Relaxed structures: P42/mnm MgH2(100) on Pm-3m BaSnO3(100)

4 cells of MgH2(100) on 3 of BaSnO3(100), with [001] along [011]; the film is strained by −2.1% and −2.4% in the plane and +2.2% along its normal. The learned potential PET-MAD placed the film on the substrate, for up to three pairs of terminations. DFT then relaxed up to 6 Å on each side of the interface, with the rest of the substrate held and the rest of the film rigid, and the same atoms of each slab alone.

The interface (15 Ba, 72 H, 36 Mg, 45 O and 15 Sn atoms), relaxed in r2SCAN+rVV10:
183
Lattice="4.1233 4.1233 0 -8.2465 4.1233 0 0 0 53.76" pbc="T T F"
O -2.065 2.06 6.871
O 2.059 2.06 6.871
O -2.065 6.183 6.871
Ba -8.245 4.122 6.995
Ba -4.122 4.122 6.995
Ba 0.001 4.122 6.995
Sn -2.063 2.059 8.91
O 0 2.06 8.931
Sn 2.06 2.059 8.91
O -6.184 4.122 8.931
O -2.061 4.122 8.931
O 2.062 4.122 8.931
O -4.123 6.183 8.931
Sn -2.063 6.183 8.91
O 0 6.183 8.931
O -2.063 2.062 10.981
O 2.061 2.062 10.981
Ba -4.126 4.12 11.01
Ba -0.002 4.12 11.01
Ba 4.121 4.12 11.01
O -2.063 6.185 10.981
O -4.123 2.062 13.044
Sn -2.062 2.062 13.044
O 0 2.062 13.044
Sn 2.062 2.062 13.044
O -6.185 4.123 13.044
O -2.062 4.123 13.044
O 2.062 4.123 13.044
O -4.123 6.185 13.044
Sn -2.062 6.185 13.044
Ba 0 0 15.106
O -2.062 2.062 15.106
O 2.062 2.062 15.106
Ba -4.123 4.123 15.106
Ba 0 4.123 15.106
O -2.062 6.185 15.106
O -4.123 2.062 17.167
Sn -2.062 2.062 17.167
O 0 2.062 17.167
Sn 2.062 2.062 17.167
O -6.185 4.123 17.167
O -2.062 4.123 17.167
O 2.062 4.123 17.167
O -4.123 6.185 17.167
Sn -2.062 6.185 17.167
Ba 0 0 19.229
O -2.062 2.062 19.229
O 2.062 2.062 19.229
Ba -4.123 4.123 19.229
Ba 0 4.123 19.229
O -2.062 6.185 19.229
O -4.141 2.074 21.276
Sn -2.07 2.071 21.285
O 0.006 2.059 21.325
O -6.182 4.112 21.253
O -2.073 4.142 21.276
O 2.065 4.118 21.325
Sn -6.171 6.172 21.285
O -4.112 6.182 21.253
Sn -2.067 6.191 21.276
O -2.183 2.184 23.305
O -6.005 6.005 23.327
Ba -4.111 8.235 23.315
Ba -4.096 4.097 23.437
Ba -0.044 4.168 23.351
O -2.109 6.234 23.413
O 0.006 2.063 25.007
O 2.061 4.118 25.008
Sn -1.975 1.976 25.326
Sn 2.002 2.123 25.315
Sn -2.09 6.215 25.447
O -2.005 4.097 25.516
O 0.028 6.132 25.516
O -6.206 4.151 25.743
O -4.149 6.209 25.742
H 1.777 2.349 27.105
H -1.98 1.983 27.222
H -0.308 0.312 27.321
H -1.873 5.998 27.281
Mg -1.936 4.029 27.544
Mg 0.096 6.066 27.544
H -3.69 3.695 27.715
Mg -6.774 4.61 27.713
Mg -4.606 6.778 27.712
H -0.073 4.201 28.085
H -5.166 5.17 28.603
H -3.041 7.168 28.75
H 0.612 1.551 29.159
H 2.578 3.516 29.158
H -4.593 2.362 29.35
H -2.356 4.597 29.35
Mg 0.902 3.227 29.939
Mg -4.145 4.151 29.892
Mg -0.939 0.944 29.998
Mg -2.15 6.279 30.185
H -0.808 2.78 30.71
H 1.349 4.937 30.709
H -5.819 3.847 30.905
H -3.841 5.825 30.905
H -3.292 3.298 31.449
H -0.176 0.182 31.487
H 1.81 2.32 31.454
H -1.219 5.348 31.53
Mg -1.622 3.672 32.288
Mg -6.745 4.719 32.315
Mg 0.457 5.752 32.288
Mg -4.713 6.751 32.315
H -2.009 2.014 33.169
H 0.053 4.076 33.169
H -5.101 5.106 33.169
H -3.039 7.168 33.169
H 0.568 1.503 33.715
H -4.586 2.533 33.715
H 2.63 3.564 33.715
H -2.524 4.595 33.715
Mg -1.087 1.1 34.585
Mg 0.974 3.162 34.585
Mg -4.18 4.193 34.585
Mg -2.118 6.254 34.585
H -0.685 2.763 35.449
H -5.839 3.794 35.449
H 1.376 4.825 35.449
H -3.778 5.856 35.449
H -0.168 0.179 35.999
H 1.894 2.241 35.999
H -3.26 3.272 35.999
H -1.199 5.333 35.999
Mg -1.603 3.675 36.868
Mg -6.757 4.705 36.868
Mg 0.458 5.736 36.868
Mg -4.696 6.767 36.868
H -2.009 2.014 37.736
H 0.053 4.076 37.736
H -5.101 5.106 37.736
H -3.039 7.168 37.736
H 0.568 1.503 38.283
H -4.586 2.533 38.283
H 2.63 3.564 38.283
H -2.524 4.595 38.283
Mg -1.087 1.1 39.153
Mg 0.974 3.162 39.153
Mg -4.18 4.193 39.153
Mg -2.118 6.254 39.153
H -0.685 2.763 40.016
H -5.839 3.794 40.016
H 1.376 4.825 40.016
H -3.778 5.856 40.016
H -0.168 0.179 40.567
H 1.894 2.241 40.567
H -3.26 3.272 40.567
H -1.199 5.333 40.567
Mg -1.603 3.675 41.436
Mg -6.757 4.705 41.436
Mg 0.458 5.736 41.436
Mg -4.696 6.767 41.436
H -1.994 2.003 42.27
H 0.067 4.065 42.27
H -5.087 5.096 42.27
H -3.025 7.157 42.27
H 0.579 1.491 42.855
H -4.575 2.522 42.855
H 2.641 3.553 42.855
H -2.513 4.583 42.855
Mg -1.089 1.098 43.707
Mg 0.973 3.16 43.707
Mg -4.181 4.19 43.707
Mg -2.119 6.252 43.707
H -0.747 2.817 44.492
H -5.901 3.848 44.492
H 1.315 4.879 44.492
H -3.839 5.909 44.492
H -0.253 0.261 45.208
H 1.809 2.323 45.208
H -3.345 3.354 45.208
H -1.284 5.415 45.208
Mg -1.533 3.604 46.01
Mg -6.687 4.635 46.01
Mg 0.529 5.666 46.01
Mg -4.625 6.697 46.01
H -2.144 2.153 46.975
H -0.082 4.214 46.975
H -5.237 5.245 46.975
H -3.175 7.307 46.975

The strained slab of P42/mnm MgH2(100) alone (72 H and 36 Mg atoms), relaxed in r2SCAN+rVV10:
108
Lattice="4.1233 4.1233 0 -8.2465 4.1233 0 0 0 33.6" pbc="T T F"
H -0.046 0.058 6.688
H 2.017 2.12 6.688
H -3.138 3.151 6.688
H -1.077 5.214 6.688
Mg -1.672 3.747 7.655
Mg -6.826 4.777 7.655
Mg 0.39 5.808 7.655
Mg -4.764 6.838 7.656
H -1.934 1.946 8.459
H 0.128 4.007 8.459
H -5.025 5.037 8.457
H -2.963 7.098 8.457
H 0.612 1.46 9.149
H -4.542 2.492 9.148
H 2.674 3.522 9.149
H -2.481 4.553 9.148
Mg -1.097 1.108 9.957
Mg 0.965 3.17 9.957
Mg -4.189 4.2 9.957
Mg -2.128 6.262 9.957
H -0.702 2.774 10.805
H -5.856 3.805 10.805
H 1.36 4.836 10.805
H -3.794 5.866 10.805
H -0.185 0.196 11.385
H 1.876 2.258 11.385
H -3.278 3.288 11.385
H -1.216 5.35 11.385
Mg -1.612 3.684 12.236
Mg -6.766 4.714 12.236
Mg 0.45 5.745 12.236
Mg -4.704 6.776 12.236
H -2.011 2.02 13.098
H 0.05 4.082 13.098
H -5.104 5.113 13.098
H -3.042 7.174 13.098
H 0.566 1.509 13.645
H -4.588 2.54 13.645
H 2.627 3.57 13.645
H -2.527 4.601 13.645
Mg -1.09 1.106 14.515
Mg 0.972 3.168 14.515
Mg -4.183 4.199 14.515
Mg -2.121 6.261 14.515
H -0.688 2.769 15.378
H -5.842 3.8 15.378
H 1.374 4.831 15.378
H -3.78 5.862 15.378
H -0.17 0.185 15.929
H 1.891 2.247 15.929
H -3.263 3.278 15.929
H -1.201 5.34 15.929
Mg -1.606 3.681 16.798
Mg -6.76 4.712 16.798
Mg 0.456 5.742 16.798
Mg -4.698 6.773 16.798
H -2.011 2.02 17.666
H 0.05 4.082 17.666
H -5.104 5.113 17.666
H -3.042 7.174 17.666
H 0.566 1.509 18.212
H -4.588 2.54 18.212
H 2.627 3.57 18.212
H -2.527 4.601 18.212
Mg -1.09 1.106 19.082
Mg 0.972 3.168 19.082
Mg -4.183 4.199 19.082
Mg -2.121 6.261 19.082
H -0.688 2.769 19.946
H -5.842 3.8 19.946
H 1.374 4.831 19.946
H -3.78 5.862 19.946
H -0.17 0.185 20.496
H 1.891 2.247 20.496
H -3.263 3.278 20.496
H -1.201 5.34 20.496
Mg -1.606 3.681 21.365
Mg -6.76 4.712 21.365
Mg 0.456 5.742 21.365
Mg -4.698 6.773 21.365
H -1.997 2.009 22.199
H 0.065 4.071 22.199
H -5.089 5.102 22.199
H -3.028 7.163 22.199
H 0.577 1.497 22.784
H -4.577 2.528 22.784
H 2.638 3.559 22.784
H -2.516 4.59 22.784
Mg -1.091 1.104 23.636
Mg 0.971 3.166 23.636
Mg -4.184 4.197 23.636
Mg -2.122 6.258 23.636
H -0.75 2.823 24.422
H -5.904 3.854 24.422
H 1.312 4.885 24.422
H -3.842 5.916 24.422
H -0.256 0.268 25.137
H 1.806 2.329 25.137
H -3.348 3.36 25.137
H -1.287 5.422 25.137
Mg -1.536 3.61 25.94
Mg -6.69 4.641 25.94
Mg 0.526 5.672 25.94
Mg -4.628 6.703 25.94
H -2.147 2.159 26.905
H -0.085 4.221 26.905
H -5.239 5.251 26.905
H -3.178 7.313 26.905

The interface (15 Ba, 72 H, 36 Mg, 45 O and 15 Sn atoms), relaxed in r2SCAN+rVV10:
183
Lattice="4.1233 4.1233 0 -8.2465 4.1233 0 0 0 53.76" pbc="T T F"
Sn -2.063 2.06 6.688
O -0.001 2.059 6.669
Sn 2.06 2.06 6.688
O -6.182 4.122 6.669
O -2.059 4.122 6.669
O 2.064 4.122 6.669
O -4.124 6.182 6.669
Sn -2.063 6.184 6.688
O -0.001 6.182 6.669
O -2.062 2.061 8.714
O 2.062 2.061 8.714
Ba -4.125 4.12 8.661
Ba -0.002 4.12 8.661
O -2.062 6.184 8.714
Ba -4.125 8.243 8.661
O -4.123 2.061 10.77
Sn -2.061 2.06 10.776
O 0.001 2.061 10.77
O -6.183 4.122 10.771
O -2.059 4.122 10.771
O 2.064 4.122 10.771
Sn -6.184 6.183 10.776
O -4.122 6.184 10.77
Sn -2.061 6.183 10.776
Ba 0 0 12.831
O -2.062 2.062 12.831
O 2.062 2.062 12.831
Ba -4.123 4.123 12.831
Ba 0 4.123 12.831
O -2.062 6.185 12.831
O -4.123 2.062 14.892
Sn -2.062 2.062 14.892
O 0 2.062 14.892
Sn 2.062 2.062 14.892
O -6.185 4.123 14.892
O -2.062 4.123 14.892
O 2.062 4.123 14.892
O -4.123 6.185 14.892
Sn -2.062 6.185 14.892
Ba 0 0 16.954
O -2.062 2.062 16.954
O 2.062 2.062 16.954
Ba -4.123 4.123 16.954
Ba 0 4.123 16.954
O -2.062 6.185 16.954
O -4.123 2.062 19.015
Sn -2.062 2.062 19.015
O 0 2.062 19.015
Sn 2.062 2.062 19.015
O -6.185 4.123 19.015
O -2.062 4.123 19.015
O 2.062 4.123 19.015
O -4.123 6.185 19.015
Sn -2.062 6.185 19.015
Ba -0.001 4.123 21.044
Ba -0.005 0.004 21.07
O -2.083 2.084 21.07
Ba -4.116 4.115 21.05
O -6.183 6.183 21.072
O -2.038 6.162 21.078
O -0.024 2.064 23.082
Sn 2.053 2.071 23.124
O -6.181 4.111 23.109
O 2.059 4.148 23.08
O -4.11 6.181 23.108
Sn -2.056 6.18 23.142
Sn -2.054 2.054 23.163
O -2.049 4.104 23.16
O 0.019 6.174 23.159
Ba 0.036 4.086 25.015
Ba -4.187 4.189 25.018
O 1.998 2.13 25.107
O -2.03 6.154 25.183
Ba -4.109 8.229 25.183
O -1.99 1.99 25.328
H -6.054 4.072 26.906
H -4.069 6.053 26.912
H -1.762 4.141 27.217
H -0.018 5.876 27.215
Mg -2.146 6.269 27.181
Mg -2.201 2.196 27.344
H -0.303 2.305 28.211
H 1.812 4.417 28.214
Mg -4.99 4.981 28.184
Mg -0.049 4.167 28.287
H -5.429 3.278 28.934
H -3.304 5.413 28.947
H -6.053 6.039 29.204
H -3.956 8.069 29.173
H -2.818 2.802 29.331
H -0.8 4.908 29.676
Mg 0.568 1.407 30.038
Mg 2.706 3.542 30.036
Mg -4.553 2.51 30.324
Mg -2.525 4.536 30.325
H 0.896 3.215 30.757
H -1.125 1.111 30.937
H -4.146 4.129 31.176
H -2.065 6.173 31.2
H -6.766 4.715 31.571
H -4.729 6.751 31.571
H -1.583 3.612 31.668
H 0.497 5.691 31.668
Mg -1.972 1.957 32.473
Mg 0.074 4.034 32.459
Mg -5.099 5.084 32.491
Mg -3.037 7.146 32.46
H -0.331 2.377 33.339
H -5.485 3.408 33.339
H 1.73 4.439 33.339
H -3.424 5.47 33.339
H -2.909 2.897 33.885
H -0.847 4.958 33.885
H -6.001 5.989 33.885
H -3.939 8.051 33.885
Mg 0.59 1.464 34.755
Mg -4.564 2.494 34.755
Mg 2.651 3.525 34.755
Mg -2.503 4.556 34.755
H -1.07 1.065 35.618
H 0.992 3.127 35.618
H -4.162 4.157 35.618
H -2.1 6.219 35.618
H -1.583 3.635 36.169
H -6.737 4.666 36.169
H 0.479 5.697 36.169
H -4.675 6.728 36.169
Mg -1.988 1.976 37.038
Mg 0.074 4.038 37.038
Mg -5.08 5.069 37.038
Mg -3.019 7.13 37.038
H -0.331 2.377 37.906
H -5.485 3.408 37.906
H 1.73 4.439 37.906
H -3.424 5.47 37.906
H -2.909 2.897 38.452
H -0.847 4.958 38.452
H -6.001 5.989 38.452
H -3.939 8.051 38.452
Mg 0.59 1.464 39.322
Mg -4.564 2.494 39.322
Mg 2.651 3.525 39.322
Mg -2.503 4.556 39.322
H -1.07 1.065 40.186
H 0.992 3.127 40.186
H -4.162 4.157 40.186
H -2.1 6.219 40.186
H -1.583 3.635 40.736
H -6.737 4.666 40.736
H 0.479 5.697 40.736
H -4.675 6.728 40.736
Mg -1.988 1.976 41.606
Mg 0.074 4.038 41.606
Mg -5.08 5.069 41.606
Mg -3.019 7.13 41.606
H -0.317 2.366 42.44
H -5.471 3.397 42.44
H 1.744 4.428 42.44
H -3.41 5.459 42.44
H -2.897 2.885 43.024
H -0.836 4.947 43.024
H -5.99 5.978 43.024
H -3.928 8.039 43.024
Mg 0.589 1.461 43.876
Mg -4.565 2.492 43.876
Mg 2.65 3.523 43.876
Mg -2.504 4.554 43.876
H -1.131 1.119 44.662
H 0.93 3.18 44.662
H -4.224 4.211 44.662
H -2.162 6.273 44.662
H -1.668 3.717 45.377
H -6.822 4.748 45.377
H 0.393 5.779 45.377
H -4.761 6.81 45.377
Mg -1.917 1.906 46.18
Mg 0.144 3.968 46.18
Mg -5.01 4.998 46.18
Mg -2.948 7.06 46.18
H -0.467 2.516 47.145
H -5.621 3.547 47.145
H 1.595 4.578 47.145
H -3.559 5.609 47.145
